Relaxed structures from a DFT study of SiHN(C(CH3)(NCH(CH3)2))(CH(CH3)2) adsorbed on Co/Si-terminated CoSi(100)

They can include metastable forms and reference structures, such as a clean host or a free molecule. Learned potentials proposed many of the starting structures, and made any amorphous part.

A slab (C8Co64H18N2Si65), relaxed in rev-vdW-DF2 with the first 64 atoms held:
157
Lattice="12.4992 0 0 0 12.4992 0 0 0 25" pbc="T T F"
Co 0 2.219 6
Co 6.25 2.219 6
Co 3.125 5.344 6
Co 9.374 5.344 6
Co 0 8.469 6
Co 6.25 8.469 6
Co 3.125 11.594 6
Co 9.374 11.594 6
Si 0.983 0 6.055
Si 7.232 0 6.055
Si 4.107 3.125 6.055
Si 10.357 3.125 6.055
Si 0.983 6.25 6.055
Si 7.232 6.25 6.055
Si 4.107 9.374 6.055
Si 10.357 9.374 6.055
Si 4.687 0.58 6.874
Si 10.937 0.58 6.874
Co 2.468 1.562 6.929
Co 8.718 1.562 6.929
Si 1.562 3.704 6.874
Si 7.812 3.704 6.874
Co 5.593 4.687 6.929
Co 11.842 4.687 6.929
Si 4.687 6.829 6.874
Si 10.937 6.829 6.874
Co 2.468 7.812 6.929
Co 8.718 7.812 6.929
Si 1.562 9.954 6.874
Si 7.812 9.954 6.874
Co 5.593 10.937 6.929
Co 11.842 10.937 6.929
Co 4.687 2.468 8.21
Co 10.937 2.468 8.21
Co 1.562 5.593 8.21
Co 7.812 5.593 8.21
Co 4.687 8.718 8.21
Co 10.937 8.718 8.21
Co 1.562 11.842 8.21
Co 7.812 11.842 8.21
Si 0.58 1.562 8.264
Si 6.829 1.562 8.264
Si 3.704 4.687 8.264
Si 9.954 4.687 8.264
Si 0.58 7.812 8.264
Si 6.829 7.812 8.264
Si 3.704 10.937 8.264
Si 9.954 10.937 8.264
Co 5.344 0 9.139
Co 11.594 0 9.139
Si 3.125 0.983 9.084
Si 9.374 0.983 9.084
Co 2.219 3.125 9.139
Co 8.469 3.125 9.139
Si 0 4.107 9.084
Si 6.25 4.107 9.084
Co 5.344 6.25 9.139
Co 11.594 6.25 9.139
Si 3.125 7.232 9.084
Si 9.374 7.232 9.084
Co 2.219 9.374 9.139
Co 8.469 9.374 9.139
Si 0 10.357 9.084
Si 6.25 10.357 9.084
Co 0.012 2.209 10.421
Co 6.236 2.223 10.384
Co 3.132 5.347 10.425
Co 9.381 5.326 10.429
Co 0.012 8.461 10.425
Co 6.267 8.478 10.433
Co 3.139 11.589 10.42
Co 9.392 11.6 10.44
Si 4.089 3.147 10.463
Si 10.358 3.118 10.499
Si 0.977 6.249 10.496
Si 7.23 6.25 10.498
Si 4.114 9.388 10.508
Si 10.36 9.365 10.498
Si 0.992 12.488 10.498
Si 7.244 12.483 10.503
Si 4.672 0.566 11.306
Si 10.977 0.567 11.287
Co 2.477 1.537 11.309
Si 1.56 3.693 11.304
Si 7.829 3.707 11.303
Co 5.601 4.681 11.297
Co 11.854 4.65 11.315
Si 4.686 6.832 11.301
Si 10.936 6.803 11.305
Co 2.481 7.786 11.313
Co 8.735 7.773 11.312
Si 1.581 9.941 11.303
Si 7.83 9.931 11.318
Co 11.88 10.896 11.306
Co 8.725 1.565 11.369
Co 5.615 10.946 11.364
Si 6.725 1.711 12.548
Co 4.654 2.527 12.568
Co 10.979 2.477 12.624
Co 7.834 5.545 12.626
Co 1.598 5.609 12.611
Co 4.739 8.74 12.62
Co 10.991 8.714 12.616
Co 1.656 11.861 12.628
Co 7.915 11.837 12.672
Si 0.624 1.552 12.854
Si 9.944 4.59 12.855
Si 3.716 4.698 12.851
Si 0.613 7.782 12.87
Si 6.874 7.777 12.858
Si 3.787 10.935 12.923
Si 10.036 10.871 12.868
Co 2.208 3.078 13.423
Co 5.325 6.219 13.414
Co 11.561 6.174 13.405
Co 2.229 9.328 13.4
Co 8.468 9.305 13.425
Co 11.654 12.42 13.381
Co 5.468 0.001 13.511
Si 9.593 0.841 13.451
Si 3.226 0.959 13.479
Si 0.092 4.062 13.477
Si 6.238 4.103 13.484
Si 3.214 7.203 13.479
Si 9.459 7.17 13.47
Si 0.125 10.299 13.472
Si 6.352 10.281 13.509
Co 8.317 2.795 13.776
Si 7.374 0.684 14.518
H 5.588 0.293 15.032
H 8.841 4.948 15.208
N 8.496 3.013 15.746
H 10.976 3.892 16.105
N 7.829 0.839 16.215
C 8.862 4.4 16.16
H 7.241 11.385 16.278
H 9.695 11.39 16.373
H 10.63 5.584 16.515
C 8.305 2.056 16.634
H 6.805 4.969 16.564
C 10.299 4.545 16.675
C 7.801 5.094 17.017
H 8.02 6.173 17.042
C 7.727 12.073 16.997
C 9.096 11.457 17.294
H 10.423 4.325 17.745
H 8.961 10.438 17.687
H 5.855 0.157 17.941
H 9.671 12.027 18.037
C 8.527 2.232 18.113
H 7.761 4.736 18.055
C 6.784 12.128 18.201
H 9.136 3.106 18.333
H 9.027 1.354 18.534
H 6.517 11.1 18.486
H 7.56 2.344 18.625
H 7.232 0.109 19.08

A slab (C8Co64H18N2Si65), relaxed in rev-vdW-DF2 with the first 64 atoms held:
157
Lattice="12.4992 0 0 0 12.4992 0 0 0 25" pbc="T T F"
Co 0 2.219 6
Co 6.25 2.219 6
Co 3.125 5.344 6
Co 9.374 5.344 6
Co 0 8.469 6
Co 6.25 8.469 6
Co 3.125 11.594 6
Co 9.374 11.594 6
Si 0.983 0 6.055
Si 7.232 0 6.055
Si 4.107 3.125 6.055
Si 10.357 3.125 6.055
Si 0.983 6.25 6.055
Si 7.232 6.25 6.055
Si 4.107 9.374 6.055
Si 10.357 9.374 6.055
Si 4.687 0.58 6.874
Si 10.937 0.58 6.874
Co 2.468 1.562 6.929
Co 8.718 1.562 6.929
Si 1.562 3.704 6.874
Si 7.812 3.704 6.874
Co 5.593 4.687 6.929
Co 11.842 4.687 6.929
Si 4.687 6.829 6.874
Si 10.937 6.829 6.874
Co 2.468 7.812 6.929
Co 8.718 7.812 6.929
Si 1.562 9.954 6.874
Si 7.812 9.954 6.874
Co 5.593 10.937 6.929
Co 11.842 10.937 6.929
Co 4.687 2.468 8.21
Co 10.937 2.468 8.21
Co 1.562 5.593 8.21
Co 7.812 5.593 8.21
Co 4.687 8.718 8.21
Co 10.937 8.718 8.21
Co 1.562 11.842 8.21
Co 7.812 11.842 8.21
Si 0.58 1.562 8.264
Si 6.829 1.562 8.264
Si 3.704 4.687 8.264
Si 9.954 4.687 8.264
Si 0.58 7.812 8.264
Si 6.829 7.812 8.264
Si 3.704 10.937 8.264
Si 9.954 10.937 8.264
Co 5.344 0 9.139
Co 11.594 0 9.139
Si 3.125 0.983 9.084
Si 9.374 0.983 9.084
Co 2.219 3.125 9.139
Co 8.469 3.125 9.139
Si 0 4.107 9.084
Si 6.25 4.107 9.084
Co 5.344 6.25 9.139
Co 11.594 6.25 9.139
Si 3.125 7.232 9.084
Si 9.374 7.232 9.084
Co 2.219 9.374 9.139
Co 8.469 9.374 9.139
Si 0 10.357 9.084
Si 6.25 10.357 9.084
Co 0.011 2.232 10.426
Co 6.271 2.212 10.421
Co 3.122 5.338 10.44
Co 9.392 5.339 10.428
Co 0.014 8.459 10.432
Co 6.255 8.467 10.421
Co 3.13 11.591 10.425
Co 9.388 11.598 10.425
Si 0.981 -0.001 10.496
Si 7.234 0.003 10.493
Si 4.111 3.116 10.486
Si 10.365 3.135 10.503
Si 0.978 6.239 10.513
Si 7.235 6.248 10.482
Si 4.101 9.37 10.495
Si 10.358 9.38 10.478
Si 4.691 0.554 11.304
Si 10.949 0.579 11.302
Co 2.483 1.534 11.316
Co 8.746 1.544 11.315
Si 1.573 3.7 11.302
Si 7.82 3.694 11.303
Co 5.627 4.66 11.291
Si 4.69 6.821 11.301
Si 10.948 6.827 11.319
Co 2.478 7.764 11.337
Co 8.72 7.798 11.285
Si 1.565 9.939 11.305
Si 7.812 9.952 11.296
Co 5.606 10.905 11.309
Co 11.855 10.915 11.303
Co 11.861 4.697 11.358
Co 4.755 2.461 12.586
Co 10.983 2.496 12.635
Co 7.854 5.62 12.605
Co 4.724 8.736 12.612
Co 10.964 8.755 12.59
Co 1.614 11.858 12.617
Co 7.86 11.866 12.61
Co 1.586 5.541 12.749
Si 6.867 1.542 12.842
Si 3.805 4.646 12.789
Si 9.962 4.681 12.841
Si 0.585 7.781 12.815
Si 6.85 7.806 12.841
Si 0.629 1.569 12.863
Si 3.73 10.91 12.855
Si 9.99 10.931 12.856
Co 2.325 3.039 13.392
Co 8.455 3.077 13.419
Co 5.335 6.2 13.404
Si 9.416 7.219 13.411
Co 2.192 9.312 13.412
Co 8.459 9.338 13.401
Co 5.343 12.436 13.41
Co 11.596 12.462 13.4
Si 3.232 0.935 13.504
Si 9.472 0.942 13.47
Si 6.343 4.076 13.48
Co 11.549 6.205 13.541
Si 3.218 7.181 13.499
Si 0.086 10.329 13.459
Si 6.347 10.316 13.473
Si 12.437 4.061 13.562
Si 2.004 4.574 14.857
H 11.151 8.247 15.223
H 0.233 2.131 15.395
N 11.746 6.31 15.496
N 0.201 4.175 15.562
H 10.387 2.899 15.841
H 2.629 5.294 16.019
C 11.414 7.64 16.102
H 0.991 8.281 16.069
C 0.026 2.822 16.23
C 12.219 5.342 16.226
H 9.333 7.097 16.407
C 11.074 2.594 16.645
C 0.111 8.365 16.727
H 10.918 1.519 16.819
H 12.361 9.435 16.802
H 2.074 2.674 16.966
C 10.146 7.597 16.957
H 9.821 8.628 17.164
C 1.049 2.463 17.307
H 0.985 1.378 17.484
H 10.793 3.123 17.567
C 12.454 5.397 17.709
H 0.393 8.02 17.73
H 1.034 5.322 17.917
H 10.273 7.081 17.919
H 11.963 4.558 18.214
H 12.08 6.317 18.152
H 0.881 2.966 18.268

A slab (C8Co64H18N2Si65), relaxed in rev-vdW-DF2 with the first 64 atoms held:
157
Lattice="12.4992 0 0 0 12.4992 0 0 0 25" pbc="T T F"
Co 0 2.219 6
Co 6.25 2.219 6
Co 3.125 5.344 6
Co 9.374 5.344 6
Co 0 8.469 6
Co 6.25 8.469 6
Co 3.125 11.594 6
Co 9.374 11.594 6
Si 0.983 0 6.055
Si 7.232 0 6.055
Si 4.107 3.125 6.055
Si 10.357 3.125 6.055
Si 0.983 6.25 6.055
Si 7.232 6.25 6.055
Si 4.107 9.374 6.055
Si 10.357 9.374 6.055
Si 4.687 0.58 6.874
Si 10.937 0.58 6.874
Co 2.468 1.562 6.929
Co 8.718 1.562 6.929
Si 1.562 3.704 6.874
Si 7.812 3.704 6.874
Co 5.593 4.687 6.929
Co 11.842 4.687 6.929
Si 4.687 6.829 6.874
Si 10.937 6.829 6.874
Co 2.468 7.812 6.929
Co 8.718 7.812 6.929
Si 1.562 9.954 6.874
Si 7.812 9.954 6.874
Co 5.593 10.937 6.929
Co 11.842 10.937 6.929
Co 4.687 2.468 8.21
Co 10.937 2.468 8.21
Co 1.562 5.593 8.21
Co 7.812 5.593 8.21
Co 4.687 8.718 8.21
Co 10.937 8.718 8.21
Co 1.562 11.842 8.21
Co 7.812 11.842 8.21
Si 0.58 1.562 8.264
Si 6.829 1.562 8.264
Si 3.704 4.687 8.264
Si 9.954 4.687 8.264
Si 0.58 7.812 8.264
Si 6.829 7.812 8.264
Si 3.704 10.937 8.264
Si 9.954 10.937 8.264
Co 5.344 0 9.139
Co 11.594 0 9.139
Si 3.125 0.983 9.084
Si 9.374 0.983 9.084
Co 2.219 3.125 9.139
Co 8.469 3.125 9.139
Si 0 4.107 9.084
Si 6.25 4.107 9.084
Co 5.344 6.25 9.139
Co 11.594 6.25 9.139
Si 3.125 7.232 9.084
Si 9.374 7.232 9.084
Co 2.219 9.374 9.139
Co 8.469 9.374 9.139
Si 0 10.357 9.084
Si 6.25 10.357 9.084
Co 0.002 2.211 10.429
Co 6.264 2.215 10.42
Co 3.133 5.348 10.422
Co 9.384 5.332 10.435
Co 0.004 8.473 10.429
Co 6.262 8.469 10.427
Co 3.137 11.578 10.421
Co 9.391 11.598 10.422
Si 4.113 3.137 10.476
Si 10.349 3.124 10.501
Si 7.233 6.247 10.492
Si 0.976 6.253 10.496
Si 4.107 9.374 10.494
Si 10.356 9.377 10.504
Si 0.989 12.48 10.476
Si 7.248 12.496 10.492
Si 4.688 0.566 11.288
Si 10.951 0.571 11.298
Co 2.514 1.533 11.271
Si 1.567 3.705 11.287
Si 7.822 3.696 11.326
Co 5.603 4.675 11.302
Co 11.848 4.651 11.33
Si 4.688 6.827 11.303
Si 10.937 6.817 11.308
Co 2.478 7.787 11.314
Co 8.732 7.785 11.312
Si 1.555 9.935 11.315
Si 7.827 9.95 11.305
Co 5.621 10.914 11.309
Co 11.843 10.932 11.339
Co 8.756 1.544 11.369
Co 4.72 2.502 12.588
Co 1.605 5.616 12.608
Co 7.842 5.614 12.617
Co 4.731 8.746 12.612
Co 10.985 8.738 12.629
Co 1.606 11.847 12.6
Co 7.876 11.87 12.626
Si 0.68 1.509 12.684
Si 6.805 1.55 12.705
Co 10.988 2.454 12.671
Si 6.859 7.799 12.845
Si 3.732 10.919 12.836
Si 9.945 4.644 12.858
Si 3.732 4.682 12.851
Si 0.603 7.792 12.862
Si 10.011 10.925 12.909
Co 2.217 3.069 13.373
Co 5.327 6.221 13.416
Co 11.569 6.186 13.411
Co 2.203 9.324 13.42
Co 8.464 9.327 13.407
Co 5.328 12.451 13.394
Co 11.613 0.01 13.476
Si 3.217 0.949 13.463
Co 8.373 3.061 13.524
Si 0.105 4.062 13.471
Si 6.296 4.1 13.472
Si 3.216 7.203 13.479
Si 9.46 7.194 13.467
Si 6.344 10.317 13.462
Si 0.083 10.353 13.525
Si 9.466 0.896 13.563
Si 11.686 1.781 14.841
H 7.459 0.048 15.041
N 8.685 1.698 15.108
H 0.459 1.911 15.624
H 5.939 2.022 15.67
H 10.972 5.391 15.747
C 7.731 0.767 15.836
C 9.277 2.691 15.881
N 10.616 2.709 16.008
H 7.382 3.585 16.325
C 6.414 1.323 16.374
H 5.723 0.472 16.496
H 9.418 12.037 16.463
H 12.404 3.421 16.691
C 8.397 3.572 16.725
H 8.763 4.602 16.709
C 11.146 5.114 16.803
C 8.519 0.004 16.897
C 11.354 3.601 16.961
H 12.062 5.628 17.129
H 7.888 11.707 17.319
H 6.516 1.806 17.355
H 10.319 5.509 17.409
H 8.832 0.662 17.724
H 8.368 3.235 17.775
C 11.195 3.125 18.407
H 11.408 2.05 18.488
H 10.19 3.317 18.805
H 11.912 3.666 19.043

A slab (C8Co64H18N2Si65), relaxed in rev-vdW-DF2 with the first 64 atoms held:
157
Lattice="12.4992 0 0 0 12.4992 0 0 0 25" pbc="T T F"
Co 0 2.219 6
Co 6.25 2.219 6
Co 3.125 5.344 6
Co 9.374 5.344 6
Co 0 8.469 6
Co 6.25 8.469 6
Co 3.125 11.594 6
Co 9.374 11.594 6
Si 0.983 0 6.055
Si 7.232 0 6.055
Si 4.107 3.125 6.055
Si 10.357 3.125 6.055
Si 0.983 6.25 6.055
Si 7.232 6.25 6.055
Si 4.107 9.374 6.055
Si 10.357 9.374 6.055
Si 4.687 0.58 6.874
Si 10.937 0.58 6.874
Co 2.468 1.562 6.929
Co 8.718 1.562 6.929
Si 1.562 3.704 6.874
Si 7.812 3.704 6.874
Co 5.593 4.687 6.929
Co 11.842 4.687 6.929
Si 4.687 6.829 6.874
Si 10.937 6.829 6.874
Co 2.468 7.812 6.929
Co 8.718 7.812 6.929
Si 1.562 9.954 6.874
Si 7.812 9.954 6.874
Co 5.593 10.937 6.929
Co 11.842 10.937 6.929
Co 4.687 2.468 8.21
Co 10.937 2.468 8.21
Co 1.562 5.593 8.21
Co 7.812 5.593 8.21
Co 4.687 8.718 8.21
Co 10.937 8.718 8.21
Co 1.562 11.842 8.21
Co 7.812 11.842 8.21
Si 0.58 1.562 8.264
Si 6.829 1.562 8.264
Si 3.704 4.687 8.264
Si 9.954 4.687 8.264
Si 0.58 7.812 8.264
Si 6.829 7.812 8.264
Si 3.704 10.937 8.264
Si 9.954 10.937 8.264
Co 5.344 0 9.139
Co 11.594 0 9.139
Si 3.125 0.983 9.084
Si 9.374 0.983 9.084
Co 2.219 3.125 9.139
Co 8.469 3.125 9.139
Si 0 4.107 9.084
Si 6.25 4.107 9.084
Co 5.344 6.25 9.139
Co 11.594 6.25 9.139
Si 3.125 7.232 9.084
Si 9.374 7.232 9.084
Co 2.219 9.374 9.139
Co 8.469 9.374 9.139
Si 0 10.357 9.084
Si 6.25 10.357 9.084
Co 0.015 2.216 10.426
Co 6.265 2.216 10.419
Co 3.127 5.335 10.422
Co 9.387 5.341 10.425
Co 0.008 8.466 10.428
Co 6.264 8.475 10.426
Co 3.142 11.595 10.426
Co 9.387 11.599 10.432
Si 0.991 0.002 10.497
Si 7.237 0.003 10.493
Si 4.106 3.118 10.483
Si 10.357 3.119 10.493
Si 0.975 6.244 10.496
Si 7.234 6.253 10.481
Si 4.106 9.38 10.492
Si 10.36 9.372 10.495
Si 4.702 0.569 11.318
Si 10.948 0.571 11.301
Co 2.499 1.533 11.325
Si 1.567 3.689 11.308
Si 7.837 3.697 11.31
Co 5.599 4.664 11.286
Co 11.854 4.656 11.317
Si 4.685 6.813 11.293
Si 10.935 6.82 11.309
Co 2.474 7.781 11.31
Co 8.728 7.792 11.311
Si 1.578 9.945 11.298
Si 7.827 9.943 11.302
Co 5.61 10.936 11.33
Co 11.872 10.912 11.314
Co 8.721 1.544 11.355
Co 4.732 2.489 12.603
Co 10.972 2.469 12.609
Co 1.594 5.604 12.616
Co 7.848 5.612 12.592
Co 4.704 8.709 12.594
Co 10.977 8.741 12.624
Co 1.644 11.864 12.617
Co 7.896 11.842 12.651
Si 0.616 1.553 12.84
Si 6.844 1.596 12.786
Si 9.966 4.649 12.815
Si 3.722 4.674 12.83
Si 0.604 7.789 12.849
Si 10.003 10.925 12.822
Si 6.87 7.775 12.863
Si 3.761 10.939 12.886
Co 2.217 3.071 13.423
Si 6.311 4.086 13.408
Co 5.33 6.191 13.399
Co 11.562 6.195 13.416
Co 2.22 9.324 13.393
Co 8.431 9.355 13.435
Si 6.258 10.218 13.418
Co 11.618 12.447 13.396
Si 3.253 0.953 13.513
Co 8.465 3.021 13.521
Si 0.083 4.059 13.481
Si 3.204 7.18 13.473
Si 9.448 7.213 13.483
Si 0.117 10.316 13.463
Co 5.442 12.459 13.519
Si 9.468 0.929 13.584
Si 7.253 12.091 14.839
H 8.405 5.012 15.242
H 11.661 0.616 15.306
N 8.898 0.67 15.509
N 8.522 2.988 15.464
H 9.899 11.371 15.479
H 7.475 11.036 15.886
C 8.373 4.335 16.107
C 8.624 1.902 16.176
C 9.858 12.202 16.203
C 11.258 0.305 16.301
H 6.211 4.022 16.293
H 10.514 4.537 16.394
H 6.767 5.664 16.664
H 11.954 12.07 16.731
C 7.015 4.597 16.777
H 11.279 1.215 16.924
C 9.586 4.702 16.963
H 9.532 5.774 17.208
C 9.467 11.568 17.548
H 10.009 10.613 17.619
H 8.399 11.339 17.628
C 8.4 1.844 17.66
H 7.76 0.987 17.904
H 9.644 4.144 17.907
H 6.998 4.373 17.854
H 7.912 2.746 18.023
H 9.345 1.722 18.209
H 9.769 12.177 18.41
